Relaxed structures from a DFT study of Ta at the coincidence interface of Ru(0001) with O-terminated α-quartz SiO2(0001)

They can include metastable forms and reference structures, such as a clean host or a free molecule. Learned potentials proposed many of the starting structures, and made any amorphous part.

A periodic cell (O48Ru90Si20Ta), relaxed in r2SCAN with the first 25 atoms held:
159
Lattice="9.4652 2.342 0 -6.7608 7.0261 0 0.3336 -0.0335 25.4261" pbc="T T T"
Si 2.09 1.326 21.896
Si 6.592 3.058 21.914
Si 3.557 6.033 21.892
Si -1.089 5.077 21.99
O 6.552 4.449 22.728
O 3.452 4.636 22.679
O 1.813 2.608 22.83
O -4.709 7.048 22.891
O 6.249 1.89 23.028
O -1.665 6.231 23.013
O 3.222 7.204 22.991
O -0.812 3.856 23.058
Ru -3.401 7.061 24.588
Ru -0.599 7.055 24.646
Ru 7.449 2.318 24.739
Ru -0.624 2.4 24.715
Ru 2.076 2.408 24.726
Ru 4.856 2.367 24.683
Ru -1.95 4.682 24.677
Ru 0.694 4.678 24.705
Ru 3.458 4.68 24.659
Ru 6.185 4.686 24.655
Ru 2.101 7.044 24.679
Ru -5.979 7.071 24.673
Ru 4.692 7.06 24.674
Ru 1.761 0.841 1.29
Ru -2.32 3.188 1.301
Ru 0.399 3.184 1.324
Ru 3.115 3.187 1.304
Ru 5.805 3.211 1.317
Ru 8.521 3.182 1.296
Ru -3.662 5.547 1.263
Ru -0.961 5.55 1.285
Ru 1.751 5.529 1.276
Ru 4.459 5.533 1.279
Ru -2.301 7.866 1.279
Ru 0.399 7.869 1.327
Ru 3.086 7.881 1.304
Ru 0.398 0.088 3.435
Ru -0.957 2.42 3.445
Ru 1.76 2.422 3.431
Ru 4.45 2.423 3.432
Ru 7.166 2.431 3.442
Ru -2.318 4.768 3.419
Ru 0.403 4.775 3.422
Ru 3.104 4.768 3.431
Ru 5.795 4.777 3.431
Ru -3.651 7.109 3.428
Ru -0.956 7.107 3.429
Ru 1.752 7.102 3.449
Ru 4.456 7.105 3.421
Ru 1.76 0.874 5.575
Ru -2.309 3.218 5.565
Ru 0.4 3.219 5.568
Ru 3.109 3.218 5.565
Ru 5.8 3.218 5.577
Ru 8.514 3.213 5.58
Ru -3.66 5.562 5.565
Ru -0.953 5.56 5.581
Ru 1.752 5.558 5.572
Ru 4.454 5.564 5.586
Ru -2.307 7.899 5.563
Ru 0.397 7.898 5.572
Ru 3.104 7.897 5.578
Ru 0.411 0.113 7.697
Ru -0.955 2.446 7.698
Ru 1.753 2.446 7.704
Ru 4.46 2.436 7.723
Ru 7.157 2.446 7.698
Ru -2.298 4.787 7.703
Ru 0.388 4.793 7.698
Ru 3.107 4.793 7.712
Ru 5.799 4.784 7.707
Ru -3.644 7.136 7.716
Ru -0.962 7.135 7.699
Ru 1.744 7.138 7.725
Ru 4.464 7.123 7.702
Ru -2.31 3.226 9.82
Ru 0.381 3.227 9.816
Ru 3.114 3.244 9.847
Ru 8.516 3.24 9.806
Ru -3.646 5.596 9.842
Ru -0.953 5.615 9.85
Ru 1.756 5.61 9.825
Ru 3.098 7.906 9.793
Ru 1.803 0.904 9.86
Ru 5.783 3.231 9.854
Ru 4.425 5.577 9.859
Ru -2.298 7.914 9.919
Ru 0.413 7.892 9.877
Ru 0.404 0.118 11.78
Ru 7.175 2.534 11.832
Ru 0.404 4.757 11.805
Ru -0.943 2.407 11.874
Ru 1.719 2.513 11.857
Ru -2.296 4.711 11.858
Ru 3.009 4.822 11.912
Ru 5.793 4.864 11.892
Ru 4.454 7.182 11.852
Ru 4.434 2.608 11.953
Ru -3.731 7.034 12.028
Ru -0.877 7.085 11.995
Ta 1.704 7.336 12.336
O -2.248 8.001 13.352
O -2.976 3.666 13.55
O 1.399 4.346 13.607
O 2.295 8.845 13.643
O -4.499 5.763 13.716
O -0.987 2.029 13.83
O 3.917 3.357 13.815
O 0.436 6.772 13.824
Si -0.333 0.808 14.632
Si 4.474 2.09 14.631
Si -3.677 4.675 14.615
Si 1.024 5.501 14.694
O 1.174 1.214 15.068
O 5.962 2.435 15.136
O 2.322 6.152 15.387
O -2.525 5.399 15.493
O 4.894 6.137 15.633
O 0.033 4.944 15.811
O 3.613 1.521 15.862
O 8.394 2.729 16.007
Si 2.09 1.322 16.392
Si 3.52 5.977 16.45
Si 6.882 2.43 16.465
Si -1.397 4.906 16.545
O -1.656 3.399 17.038
O 3.383 4.526 17.135
O -0.014 7.987 17.099
O 1.687 2.568 17.344
O -4.793 7.003 17.255
O 6.469 3.548 17.559
O 3.428 7.075 17.617
O -1.407 5.892 17.821
Si 2.406 3.756 18.175
Si 7.196 4.837 18.227
Si -0.769 7.281 18.335
Si -5.484 6.049 18.36
O 1.28 4.72 18.831
O 4.811 1.176 18.909
O 6.091 5.685 19.033
O 2.682 9.044 19.061
O -1.091 2.057 19.238
O 3.288 3.22 19.399
O -4.33 5.727 19.447
O 0.333 7.056 19.486
Si 1.165 5.796 20.044
Si -0.406 0.864 20.087
Si 4.31 2.182 20.064
Si -3.555 4.496 20.152
O 2.631 6.194 20.567
O 0.981 1.354 20.728
O 5.541 3.004 20.693
O -2.111 4.904 20.757
O 3.555 1.343 21.21
O 8.053 2.742 21.264
O 0.368 5.291 21.349
O 5.055 6.309 21.389

A periodic cell (O48Ru90Si20Ta), relaxed in r2SCAN with the first 25 atoms held:
159
Lattice="9.4652 2.342 0 -6.7608 7.0261 0 0.3336 -0.0335 25.4261" pbc="T T T"
Si 2.09 1.326 21.896
Si 6.592 3.058 21.914
Si 3.557 6.033 21.892
Si -1.089 5.077 21.99
O 6.552 4.449 22.728
O 3.452 4.636 22.679
O 1.813 2.608 22.83
O -4.709 7.048 22.891
O 6.249 1.89 23.028
O -1.665 6.231 23.013
O 3.222 7.204 22.991
O -0.812 3.856 23.058
Ru -3.401 7.061 24.588
Ru -0.599 7.055 24.646
Ru 7.449 2.318 24.739
Ru -0.624 2.4 24.715
Ru 2.076 2.408 24.726
Ru 4.856 2.367 24.683
Ru -1.95 4.682 24.677
Ru 0.694 4.678 24.705
Ru 3.458 4.68 24.659
Ru 6.185 4.686 24.655
Ru 2.101 7.044 24.679
Ru -5.979 7.071 24.673
Ru 4.692 7.06 24.674
Ru 1.754 0.838 1.289
Ru -2.325 3.183 1.298
Ru 0.394 3.18 1.32
Ru 3.11 3.184 1.303
Ru 5.8 3.207 1.317
Ru 8.515 3.182 1.293
Ru -3.668 5.544 1.262
Ru -0.968 5.545 1.286
Ru 1.746 5.525 1.279
Ru 4.454 5.529 1.279
Ru -2.308 7.862 1.278
Ru 0.392 7.867 1.326
Ru 3.08 7.876 1.31
Ru 0.387 0.083 3.43
Ru 1.744 2.412 3.428
Ru 4.437 2.415 3.432
Ru 7.15 2.426 3.44
Ru -2.33 4.761 3.415
Ru 0.389 4.764 3.42
Ru 3.089 4.757 3.434
Ru 5.783 4.765 3.429
Ru -3.668 7.102 3.428
Ru -0.971 7.102 3.43
Ru 1.734 7.092 3.431
Ru 4.446 7.098 3.423
Ru -0.972 2.414 3.459
Ru 1.733 0.863 5.589
Ru -2.329 3.206 5.563
Ru 0.377 3.205 5.569
Ru 3.084 3.205 5.57
Ru 5.78 3.202 5.593
Ru 8.49 3.203 5.568
Ru -0.977 5.548 5.578
Ru 1.729 5.546 5.569
Ru 4.429 5.55 5.564
Ru -3.686 5.553 5.564
Ru -2.329 7.887 5.569
Ru 0.372 7.885 5.564
Ru 3.083 7.888 5.574
Ru 0.377 0.098 7.692
Ru -0.985 2.429 7.713
Ru 1.717 2.421 7.705
Ru 4.427 2.418 7.73
Ru 7.129 2.432 7.704
Ru -2.332 4.777 7.686
Ru 0.363 4.774 7.691
Ru 3.078 4.771 7.713
Ru 5.766 4.763 7.685
Ru -3.681 7.13 7.722
Ru -0.997 7.124 7.712
Ru 1.717 7.124 7.703
Ru 4.423 7.106 7.701
Ru -2.344 3.194 9.784
Ru 0.33 3.182 9.823
Ru 3.077 3.225 9.849
Ru 8.47 3.254 9.834
Ru 4.405 5.547 9.842
Ru -3.705 5.584 9.817
Ru -0.985 5.58 9.832
Ru 1.735 5.561 9.813
Ru 0.346 7.887 9.834
Ru 3.061 7.896 9.802
Ru 1.729 0.869 9.874
Ru 5.766 3.209 9.871
Ru -2.349 7.889 9.912
Ru 0.323 0.059 11.843
Ru -2.323 4.743 11.788
Ru 0.39 4.75 11.814
Ru 1.675 7.142 11.84
Ru 4.435 7.163 11.834
Ru 1.685 2.421 11.869
Ru 7.138 2.462 11.877
Ru 2.97 4.755 11.907
Ru 5.764 4.804 11.875
Ru 4.402 2.577 11.955
Ru -3.765 7.028 12.027
Ru -0.867 7.066 12.002
Ta -1.062 2.505 12.409
O -2.202 8.005 13.387
O -2.705 3.521 13.53
O 1.558 4.497 13.573
O -4.358 5.574 13.661
O 0.546 6.91 13.66
O 2.558 9.046 13.735
O 4.093 3.389 13.838
O -0.584 2.22 14.221
Si 4.693 2.126 14.633
Si -3.514 4.528 14.575
Si 1.149 5.713 14.602
Si 0.001 0.829 14.835
O 6.236 2.434 15.032
O 1.532 1.117 15.24
O 2.43 6.287 15.384
O -2.462 5.346 15.478
O 5.019 5.954 15.514
O 0.116 5.157 15.703
O 3.931 1.651 15.973
O 8.625 2.752 16.148
Si 7.062 2.49 16.436
Si 3.678 6.197 16.39
Si 2.398 1.554 16.518
Si -1.26 4.996 16.512
O 1.922 2.981 17.099
O -1.436 3.497 17.071
O 0.099 8.092 17.141
O 3.829 7.573 17.199
O 6.556 3.677 17.412
O 3.506 5.002 17.443
O 2.225 0.501 17.709
O -1.351 6.018 17.757
Si -2.166 2.562 18.171
Si 2.488 4.014 18.203
Si -0.73 7.391 18.33
Si -5.31 6.278 18.37
O 4.844 1.289 18.876
O 1.241 4.809 18.861
O 6.169 5.725 18.972
O 2.743 9.016 19.065
O -1.054 2.029 19.209
O 3.27 3.289 19.398
O -4.282 5.73 19.482
O 0.306 7.138 19.54
Si -0.399 0.836 20.078
Si 4.294 2.242 20.052
Si -3.531 4.472 20.14
Si 1.14 5.875 20.081
O 2.624 6.236 20.577
O 0.964 1.345 20.75
O 5.516 3.048 20.714
O -2.091 4.873 20.758
O 3.538 1.364 21.172
O 8.035 2.722 21.235
O 5.054 6.261 21.349
O 0.371 5.342 21.386

A periodic cell (O48Ru91Si20Ta), relaxed in r2SCAN with the first 25 atoms held:
160
Lattice="9.4652 2.342 0 -6.7608 7.0261 0 0.3336 -0.0335 25.4261" pbc="T T T"
Si 2.09 1.326 21.896
Si 6.592 3.058 21.914
Si 3.557 6.033 21.892
Si -1.089 5.077 21.99
O 6.552 4.449 22.728
O 3.452 4.636 22.679
O 1.813 2.608 22.83
O -4.709 7.048 22.891
O 6.249 1.89 23.028
O -1.665 6.231 23.013
O 3.222 7.204 22.991
O -0.812 3.856 23.058
Ru -3.401 7.061 24.588
Ru -0.599 7.055 24.646
Ru 7.449 2.318 24.739
Ru -0.624 2.4 24.715
Ru 2.076 2.408 24.726
Ru 4.856 2.367 24.683
Ru -1.95 4.682 24.677
Ru 0.694 4.678 24.705
Ru 3.458 4.68 24.659
Ru 6.185 4.686 24.655
Ru 2.101 7.044 24.679
Ru -5.979 7.071 24.673
Ru 4.692 7.06 24.674
Ru 1.75 0.837 1.284
Ru -2.332 3.185 1.294
Ru 0.388 3.182 1.317
Ru 3.103 3.185 1.297
Ru 5.794 3.208 1.31
Ru 8.51 3.181 1.288
Ru -3.674 5.542 1.256
Ru -0.973 5.546 1.279
Ru 1.74 5.525 1.27
Ru 4.449 5.531 1.27
Ru -2.313 7.865 1.273
Ru 0.387 7.869 1.321
Ru 3.072 7.878 1.296
Ru 0.372 0.082 3.427
Ru -0.985 2.415 3.43
Ru 1.731 2.416 3.418
Ru 4.423 2.417 3.415
Ru 7.138 2.427 3.426
Ru -2.346 4.762 3.402
Ru 0.378 4.766 3.411
Ru 3.076 4.763 3.419
Ru 5.771 4.772 3.418
Ru -3.681 7.102 3.408
Ru -0.983 7.102 3.414
Ru 1.725 7.093 3.423
Ru 4.426 7.102 3.418
Ru 3.056 3.209 5.545
Ru -1.001 5.55 5.545
Ru -3.706 5.55 5.548
Ru -2.352 7.889 5.543
Ru 0.352 7.892 5.548
Ru 1.708 0.864 5.562
Ru -2.351 3.212 5.551
Ru 0.351 3.212 5.553
Ru 5.76 3.21 5.553
Ru 8.47 3.21 5.552
Ru 1.703 5.55 5.559
Ru 4.408 5.557 5.555
Ru 3.057 7.889 5.557
Ru 0.339 0.095 7.684
Ru -1.016 2.434 7.684
Ru 1.681 2.433 7.679
Ru 4.393 2.438 7.67
Ru 7.099 2.435 7.663
Ru -2.362 4.785 7.68
Ru 0.323 4.778 7.686
Ru 3.035 4.785 7.668
Ru 5.739 4.782 7.673
Ru -3.722 7.125 7.667
Ru -1.016 7.119 7.674
Ru 1.681 7.124 7.685
Ru 4.388 7.12 7.688
Ru 1.682 0.871 9.826
Ru -2.381 3.222 9.794
Ru 0.302 3.206 9.818
Ru 3.023 3.239 9.779
Ru 5.74 3.22 9.789
Ru 8.42 3.221 9.806
Ru -3.737 5.573 9.797
Ru -1.035 5.586 9.829
Ru 1.672 5.57 9.81
Ru 4.366 5.553 9.806
Ru -2.372 7.907 9.81
Ru 0.305 7.916 9.807
Ru 3.03 7.885 9.828
Ru 0.301 0.15 11.827
Ru 1.698 2.466 11.814
Ru 4.321 2.482 11.796
Ru 7.031 2.463 11.82
Ru -2.428 4.757 11.812
Ru 0.333 4.763 11.822
Ru 5.745 4.803 11.827
Ru -3.733 7.142 11.834
Ru -1.068 2.435 11.878
Ru 2.932 4.788 11.854
Ru 1.535 7.107 11.88
Ru -1.11 7.191 11.924
Ru 4.393 7.084 11.952
O -3.56 3.887 13.449
O 3.503 2.449 13.635
O 1.496 4.449 13.604
O 0.115 0.244 13.868
O -1.117 2.545 13.94
O -1.735 7.341 13.886
O 1.214 7.052 14.033
Ta 3.11 7.756 14.019
Si 4.434 1.607 14.664
Si 1.355 5.558 14.742
Si -0.39 1.483 14.852
Si -3.561 4.457 14.969
O -4.71 5.604 14.96
O 5.626 2.593 15.233
O 2.875 5.998 15.338
O -2.152 5.038 15.416
O 0.983 1.932 15.546
O 8.186 2.943 15.874
O 3.515 1.25 15.973
O 0.394 5.162 15.954
O 5.343 5.718 16.059
Si 6.708 2.6 16.427
Si 2.048 1.365 16.627
Si -1.077 4.89 16.601
Si 3.851 5.747 16.674
O -0.04 8.153 17.091
O -1.248 3.401 17.206
O -5.124 6.96 17.218
O 3.381 4.348 17.253
O 6.463 3.7 17.582
O -1.362 5.987 17.744
O 3.542 6.914 17.726
O 1.885 2.371 17.873
Si -2.153 2.552 18.269
Si -0.793 7.395 18.305
Si 2.446 3.749 18.439
Si -5.546 5.993 18.422
O 4.744 1.255 18.875
O 1.276 4.766 18.888
O 6.196 5.827 18.954
O 2.607 8.912 19.16
O -1.113 1.983 19.348
O -4.313 5.801 19.451
O 0.293 7.119 19.466
O 3.367 3.434 19.702
Si 4.327 2.211 20.12
Si -3.541 4.55 20.138
Si 1.138 5.885 20.068
Si -0.407 0.784 20.16
O 5.647 2.952 20.637
O 2.605 6.269 20.588
O 1.011 1.299 20.705
O -2.106 4.941 20.755
O 3.577 1.335 21.232
O 5.042 6.282 21.315
O 8.097 2.709 21.378
O 0.359 5.35 21.362

A slab (O48Ru90Si20Ta), relaxed in r2SCAN with the first 25 atoms held:
159
Lattice="9.4652 2.342 0 -6.7608 7.0261 0 0 0 37.14" pbc="T T F"
Si 2.09 1.326 15.209
Si 6.592 3.058 15.228
Si 3.557 6.033 15.206
Si -1.089 5.077 15.303
O 6.552 4.449 16.041
O 3.452 4.636 15.992
O 1.813 2.608 16.143
O -4.709 7.048 16.205
O 6.249 1.89 16.342
O -1.665 6.231 16.326
O 3.222 7.204 16.305
O -0.812 3.856 16.372
Ru -3.401 7.061 17.901
Ru -0.624 2.4 18.028
Ru 2.076 2.408 18.04
Ru 4.856 2.367 17.996
Ru -1.95 4.682 17.99
Ru 0.694 4.678 18.018
Ru 3.458 4.68 17.973
Ru 6.185 4.686 17.969
Ru 2.101 7.044 17.993
Ru -5.979 7.071 17.987
Ru -0.599 7.055 17.959
Ru 4.692 7.06 17.988
Ru 7.449 2.318 18.052
O -1.03 1.623 6.495
O 3.565 2.666 6.602
O -4.167 4.881 6.568
O 0.58 6.05 6.555
O -0.008 7.221 7.493
O -1.492 2.717 7.588
O 3.099 3.803 7.645
O -4.782 6 7.555
Si -0.614 1.425 8.046
Si 4.043 2.576 8.147
Si -3.844 4.811 8.149
Si 0.899 6.039 8.14
O 0.887 1.575 8.555
O 5.555 2.834 8.575
O 2.34 6.382 8.731
O -2.42 5.198 8.753
O 8.148 2.68 8.998
O 4.932 6.06 9.12
O 3.419 1.506 9.18
O 0.186 5.002 9.152
Si 6.692 2.537 9.675
Si 1.919 1.337 9.765
Si -1.274 4.865 9.831
Si 3.467 5.968 9.803
O -0.186 8.068 10.273
O -1.438 3.363 10.401
O 3.21 4.477 10.376
O -4.975 6.907 10.443
O 1.645 2.445 10.915
O 6.553 3.588 10.901
O -1.41 5.903 11.07
O 3.397 6.966 11.07
Si 2.36 3.741 11.549
Si -2.201 2.534 11.562
Si -0.807 7.316 11.564
Si -5.544 6.02 11.675
O 1.246 4.706 12.208
O -1.98 8.199 12.217
O 6.136 5.78 12.271
O 2.642 9.061 12.372
O -1.115 2.09 12.666
O 3.36 3.317 12.73
O -4.345 5.783 12.748
O 0.357 7.097 12.667
Si 1.145 5.86 13.34
Si -0.416 0.857 13.433
Si 4.317 2.202 13.368
Si -3.562 4.537 13.434
O 2.601 6.24 13.905
O 0.985 1.333 14.049
O 5.573 2.99 13.991
O -2.129 4.922 14.084
O 3.552 1.376 14.52
O 8.068 2.717 14.625
O 5.039 6.294 14.646
O 0.337 5.394 14.656
Ru -0.61 0.801 20.035
Ru 2.095 0.801 20.029
Ru -1.986 3.145 20.042
Ru 3.448 3.149 20.046
Ru -3.328 5.505 20.006
Ru -0.629 5.506 20.026
Ru 2.085 5.486 20.018
Ru 4.793 5.492 20.019
Ru -1.967 7.826 20.021
Ru 3.42 7.838 20.049
Ru 0.735 3.143 20.062
Ru 6.139 3.169 20.055
Ru 0.733 7.831 20.069
Ru -0.624 2.371 22.184
Ru 2.091 2.372 22.174
Ru 4.785 2.371 22.172
Ru 7.498 2.382 22.185
Ru -1.984 4.718 22.158
Ru 0.739 4.716 22.169
Ru 3.437 4.716 22.192
Ru 6.129 4.723 22.176
Ru 2.084 7.048 22.174
Ru -6.029 7.063 22.179
Ru -3.321 7.057 22.164
Ru -0.624 7.058 22.169
Ru 4.789 7.055 22.168
Ru -0.618 0.813 24.323
Ru 2.084 0.809 24.323
Ru -1.97 3.154 24.319
Ru 0.731 3.155 24.328
Ru 3.436 3.156 24.32
Ru 6.139 3.155 24.329
Ru -3.326 5.501 24.316
Ru -0.625 5.494 24.312
Ru 2.084 5.495 24.321
Ru 4.787 5.499 24.319
Ru -1.971 7.835 24.32
Ru 0.731 7.841 24.319
Ru 3.435 7.837 24.328
Ru 2.076 2.378 26.447
Ru 4.796 2.377 26.444
Ru -1.977 4.715 26.449
Ru 0.729 4.709 26.442
Ru 6.142 4.709 26.444
Ru -0.616 7.055 26.449
Ru 2.091 7.065 26.444
Ru 4.781 7.064 26.444
Ru -0.614 2.376 26.464
Ru 7.488 2.379 26.464
Ru 3.437 4.716 26.47
Ru -6.031 7.053 26.463
Ru -3.323 7.063 26.451
Ru -0.62 0.813 28.599
Ru 2.08 0.81 28.588
Ru -1.967 3.153 28.588
Ru 0.742 3.163 28.611
Ru 3.434 3.157 28.593
Ru 6.13 3.16 28.61
Ru -3.325 5.503 28.581
Ru -0.625 5.493 28.58
Ru 2.087 5.499 28.592
Ru 4.79 5.494 28.591
Ru -1.966 7.837 28.581
Ru 0.732 7.845 28.588
Ru 3.438 7.827 28.611
Ru -1.979 4.691 30.631
Ru -3.343 7.08 30.63
Ru -0.595 7.066 30.631
Ru 2.048 2.342 30.656
Ru 4.818 2.333 30.655
Ru -0.615 2.399 30.655
Ru 7.47 2.368 30.655
Ru 0.678 4.714 30.655
Ta 3.437 4.717 30.737
Ru 6.188 4.703 30.656
Ru -6.01 7.043 30.655
Ru 2.074 7.106 30.655
Ru 4.811 7.107 30.656

A slab (O48Ru90Si20Ta), relaxed in r2SCAN with the first 25 atoms held:
159
Lattice="9.4652 2.342 0 -6.7608 7.0261 0 0 0 37.14" pbc="T T F"
Si 2.09 1.326 15.209
Si 6.592 3.058 15.228
Si 3.557 6.033 15.206
Si -1.089 5.077 15.303
O 6.552 4.449 16.041
O 3.452 4.636 15.992
O 1.813 2.608 16.143
O -4.709 7.048 16.205
O 6.249 1.89 16.342
O -1.665 6.231 16.326
O 3.222 7.204 16.305
O -0.812 3.856 16.372
Ru -3.401 7.061 17.901
Ru -0.624 2.4 18.028
Ru 2.076 2.408 18.04
Ru 4.856 2.367 17.996
Ru -1.95 4.682 17.99
Ru 0.694 4.678 18.018
Ru 3.458 4.68 17.973
Ru 6.185 4.686 17.969
Ru 2.101 7.044 17.993
Ru -5.979 7.071 17.987
Ru -0.599 7.055 17.959
Ru 4.692 7.06 17.988
Ru 7.449 2.318 18.052
O -1.026 1.625 6.493
O 3.567 2.665 6.6
O -4.176 4.89 6.57
O 0.579 6.06 6.554
O -0.006 7.231 7.496
O -1.489 2.719 7.584
O 3.101 3.802 7.643
O -4.786 6.007 7.562
Si -0.611 1.427 8.044
Si 4.045 2.575 8.145
Si -3.847 4.816 8.15
Si 0.898 6.044 8.14
O 0.888 1.577 8.554
O 5.557 2.834 8.573
O -2.421 5.199 8.75
O 2.341 6.384 8.731
O 8.149 2.682 8.995
O 0.185 5.006 9.149
O 4.931 6.061 9.119
O 3.421 1.505 9.178
Si 6.694 2.538 9.673
Si 1.92 1.337 9.764
Si -1.275 4.867 9.828
Si 3.466 5.97 9.803
O -0.184 8.07 10.273
O -1.437 3.365 10.399
O 3.209 4.478 10.376
O -4.975 6.907 10.442
O 1.647 2.444 10.914
O 6.554 3.589 10.898
O -1.411 5.905 11.067
O 3.397 6.967 11.07
Si 2.36 3.741 11.548
Si -2.2 2.535 11.56
Si -0.807 7.317 11.562
Si -5.543 6.021 11.675
O 1.246 4.706 12.208
O -1.98 8.2 12.216
O 6.137 5.781 12.27
O 2.643 9.062 12.371
O -1.114 2.09 12.664
O 3.36 3.318 12.729
O -4.343 5.784 12.747
O 0.356 7.096 12.667
Si 1.145 5.86 13.34
Si -0.416 0.859 13.432
Si 4.317 2.202 13.368
Si -3.561 4.537 13.433
O 2.601 6.24 13.904
O 0.984 1.334 14.049
O 5.572 2.99 13.991
O -2.129 4.922 14.083
O 3.552 1.375 14.518
O 8.068 2.718 14.623
O 5.039 6.295 14.645
O 0.337 5.394 14.656
Ru -0.611 0.802 20.038
Ru 2.095 0.801 20.028
Ru -1.987 3.144 20.04
Ru 3.447 3.147 20.047
Ru -3.329 5.505 20.003
Ru -0.628 5.506 20.024
Ru 2.084 5.487 20.02
Ru 4.795 5.492 20.021
Ru -1.967 7.826 20.018
Ru 3.419 7.838 20.049
Ru 0.734 3.143 20.063
Ru 6.14 3.17 20.056
Ru 0.733 7.83 20.068
Ru -0.624 2.37 22.189
Ru 2.089 2.37 22.18
Ru 4.781 2.369 22.169
Ru 7.498 2.38 22.19
Ru -1.987 4.72 22.157
Ru 0.739 4.72 22.167
Ru 3.438 4.716 22.178
Ru 6.131 4.723 22.183
Ru 2.084 7.05 22.179
Ru -6.028 7.064 22.183
Ru -3.317 7.057 22.163
Ru -0.625 7.054 22.168
Ru 4.792 7.052 22.166
Ru -0.618 0.812 24.343
Ru 2.094 0.815 24.316
Ru -1.98 3.159 24.313
Ru 0.739 3.159 24.315
Ru 3.434 3.156 24.323
Ru 6.131 3.158 24.318
Ru -3.328 5.501 24.316
Ru -0.625 5.492 24.313
Ru 2.086 5.497 24.325
Ru 4.787 5.496 24.323
Ru -1.97 7.836 24.32
Ru 0.731 7.828 24.312
Ru 3.436 7.827 24.316
Ru -0.619 2.394 26.434
Ru 7.474 2.364 26.435
Ru -6.011 7.047 26.434
Ru 2.073 2.368 26.458
Ru 4.79 2.374 26.456
Ru -1.978 4.716 26.455
Ru 0.73 4.715 26.454
Ru 3.437 4.716 26.466
Ru 6.151 4.71 26.455
Ru -3.32 7.063 26.457
Ru -0.617 7.052 26.455
Ru 2.085 7.071 26.455
Ru 4.787 7.059 26.456
Ru 2.111 0.82 28.608
Ru 3.428 3.147 28.597
Ru -1.991 3.174 28.608
Ru 0.757 3.17 28.608
Ru 6.116 3.169 28.607
Ru -3.329 5.505 28.605
Ru -0.625 5.487 28.603
Ru 2.082 5.508 28.596
Ru 4.8 5.493 28.595
Ru -1.961 7.84 28.605
Ru 0.725 7.813 28.608
Ru 3.438 7.81 28.608
Ta -0.619 0.813 28.656
Ru 3.437 4.718 30.643
Ru -0.618 2.413 30.694
Ru 2.081 2.37 30.655
Ru 4.771 2.384 30.651
Ru 7.459 2.358 30.695
Ru -1.991 4.719 30.652
Ru 0.749 4.726 30.651
Ru 6.147 4.715 30.653
Ru -5.996 7.037 30.695
Ru -0.612 7.04 30.651
Ru 4.789 7.039 30.652
Ru -3.312 7.076 30.652
Ru 2.083 7.065 30.653
